Relaxed crystal structures

Zr3MoN6 (P42/nnm), relaxed in r2SCAN:
{"group": "P4_2/nnm", "origin": 2, "cell": {"a": 4.527, "c": 13.409}, "sites": [["Zr", "2a", 0.25, 0.75, 0.25], ["Zr", "4e", 0, 0, 0.5], ["Mo", "2b", 0.75, 0.25, 0.25], ["N", "4f", 0, 0, 0], ["N", "8m", 0.0195, 0.9805, 0.6676]]}

Zr3MoN6 (Pmn21), relaxed in r2SCAN:
{"group": "Pmn2_1", "cell": {"a": 3.112, "b": 8.38, "c": 8.269}, "sites": [["Mo", "2a", 0, 0.7326, 0.313], ["Zr", "2a", 0, 0.2389, 0.1781], ["Zr", "2a", 0, 0.0617, 0.4949], ["Zr", "2a", 0, 0.5599, 0.9967], ["N", "2a", 0, 0.7885, 0.8657], ["N", "2a", 0, 0.2917, 0.6343], ["N", "2a", 0, 0.6334, 0.5442], ["N", "2a", 0, 0.1397, 0.9258], ["N", "2a", 0, 0.9778, 0.1839], ["N", "2a", 0, 0.5, 0.2888]]}

Zr3MoN6 (Pnma), relaxed in r2SCAN:
{"group": "Pbnm", "cell": {"a": 5.16, "b": 11.183, "c": 9.486}, "sites": [["Zr", "8d", 0.9797, 0.6258, 0.4394], ["Zr", "4c", 0.9423, 0.9156, 0.25], ["Mo", "4c", 0.4132, 0.7231, 0.25], ["N", "4c", 0.7736, 0.7216, 0.25], ["N", "4c", 0.2736, 0.5725, 0.25], ["N", "8d", 0.2389, 0.7916, 0.0984], ["N", "8d", 0.709, 0.9641, 0.0857]]}

Zr3MoN6 (R3), relaxed in r2SCAN:
{"group": "R3", "cell": {"a": 5.457, "c": 14.551}, "sites": [["Mo", "3a", 0, 0, 0.358], ["Zr", "3a", 0, 0, 0.1453], ["Zr", "3a", 0, 0, 0.6339], ["Zr", "3a", 0, 0, 0.8567], ["N", "9b", 0.297, 0.0029, 0.2449], ["N", "9b", 0.7084, 0.0426, 0.7439]]}

Zr3MoN6 (Ibca), relaxed in r2SCAN:
{"group": "Ibca", "cell": {"a": 10.014, "b": 9.972, "c": 10.009}, "sites": [["Zr", "8b", 0.25, 0.25, 0.25], ["Mo", "8c", 0.9687, 0, 0.25], ["Zr", "8d", 0.25, 0.973, 0], ["Zr", "8e", 0, 0.25, 0.966], ["N", "16f", 0.4007, 0.1392, 0.3713], ["N", "16f", 0.3868, 0.4008, 0.1589], ["N", "16f", 0.1535, 0.3757, 0.3924]]}

Zr3MoN6 (Cmcm), relaxed in r2SCAN:
{"group": "Cmcm", "cell": {"a": 9.679, "b": 5.65, "c": 9.891}, "sites": [["Zr", "4a", 0, 0, 0], ["Zr", "8e", 0.3268, 0, 0], ["Mo", "4c", 0, 0.3423, 0.25], ["N", "8f", 0, 0.6142, 0.1217], ["N", "16h", 0.1466, 0.1881, 0.1164]]}

Zr3MoN6 (C2/m), relaxed in r2SCAN:
{"group": "C2/m", "cell": {"a": 5.716, "b": 9.704, "c": 5.144, "beta": 111.94}, "sites": [["Mo", "2b", 0, 0.5, 0], ["Zr", "2c", 0, 0, 0.5], ["Zr", "4h", 0, 0.3259, 0.5], ["N", "4i", 0.2958, 0, 0.2426], ["N", "8j", 0.2371, 0.3503, 0.2647]]}

Zr3MoN6 (P21/m), relaxed in r2SCAN:
{"group": "P2_1/m", "cell": {"a": 6.73, "b": 5.671, "c": 6.85, "beta": 104.68}, "sites": [["Zr", "2e", 0.8901, 0.25, 0.0912], ["Zr", "2e", 0.3811, 0.25, 0.2227], ["Zr", "2e", 0.887, 0.25, 0.6074], ["Mo", "2e", 0.364, 0.25, 0.7153], ["N", "4f", 0.1529, 0.0075, 0.1682], ["N", "4f", 0.1764, 0.9984, 0.6651], ["N", "2e", 0.522, 0.25, 0.9731], ["N", "2e", 0.5289, 0.25, 0.5416]]}

Zr3MoN6 (P21), relaxed in r2SCAN:
{"group": "P2_1", "cell": {"a": 6.728, "b": 5.666, "c": 6.845, "beta": 104.66}, "sites": [["Zr", "2a", 0.1093, 0, 0.4086], ["Zr", "2a", 0.1129, 0.0023, 0.8924], ["Zr", "2a", 0.3823, 0.5138, 0.7231], ["Mo", "2a", 0.3645, 0.4996, 0.2156], ["N", "2a", 0.1469, 0.7477, 0.666], ["N", "2a", 0.1598, 0.2627, 0.6708], ["N", "2a", 0.1728, 0.7495, 0.1647], ["N", "2a", 0.1802, 0.2468, 0.1659], ["N", "2a", 0.4708, 0.9842, 0.9584], ["N", "2a", 0.4774, 0.9828, 0.5266]]}

Zr3MoN6 (Pna21), relaxed in r2SCAN:
{"group": "Pna2_1", "cell": {"a": 5.578, "b": 9.462, "c": 10.12}, "sites": [["Zr", "4a", 0.7178, 0.8438, 0], ["Zr", "4a", 0.1969, 0.3468, 0.7738], ["Mo", "4a", 0.8414, 0.6568, 0.6914], ["Zr", "4a", 0.6769, 0.4592, 0.9796], ["N", "4a", 0.3539, 0.8444, 0.8713], ["N", "4a", -0.0031, 0.5019, 0.6246], ["N", "4a", 0.5123, 0.6798, 0.639], ["N", "4a", 0.53, 0.6725, 0.1073], ["N", "4a", 0.8561, 0.3247, 0.8624], ["N", "4a", 0.3641, 0.4991, 0.8847]]}
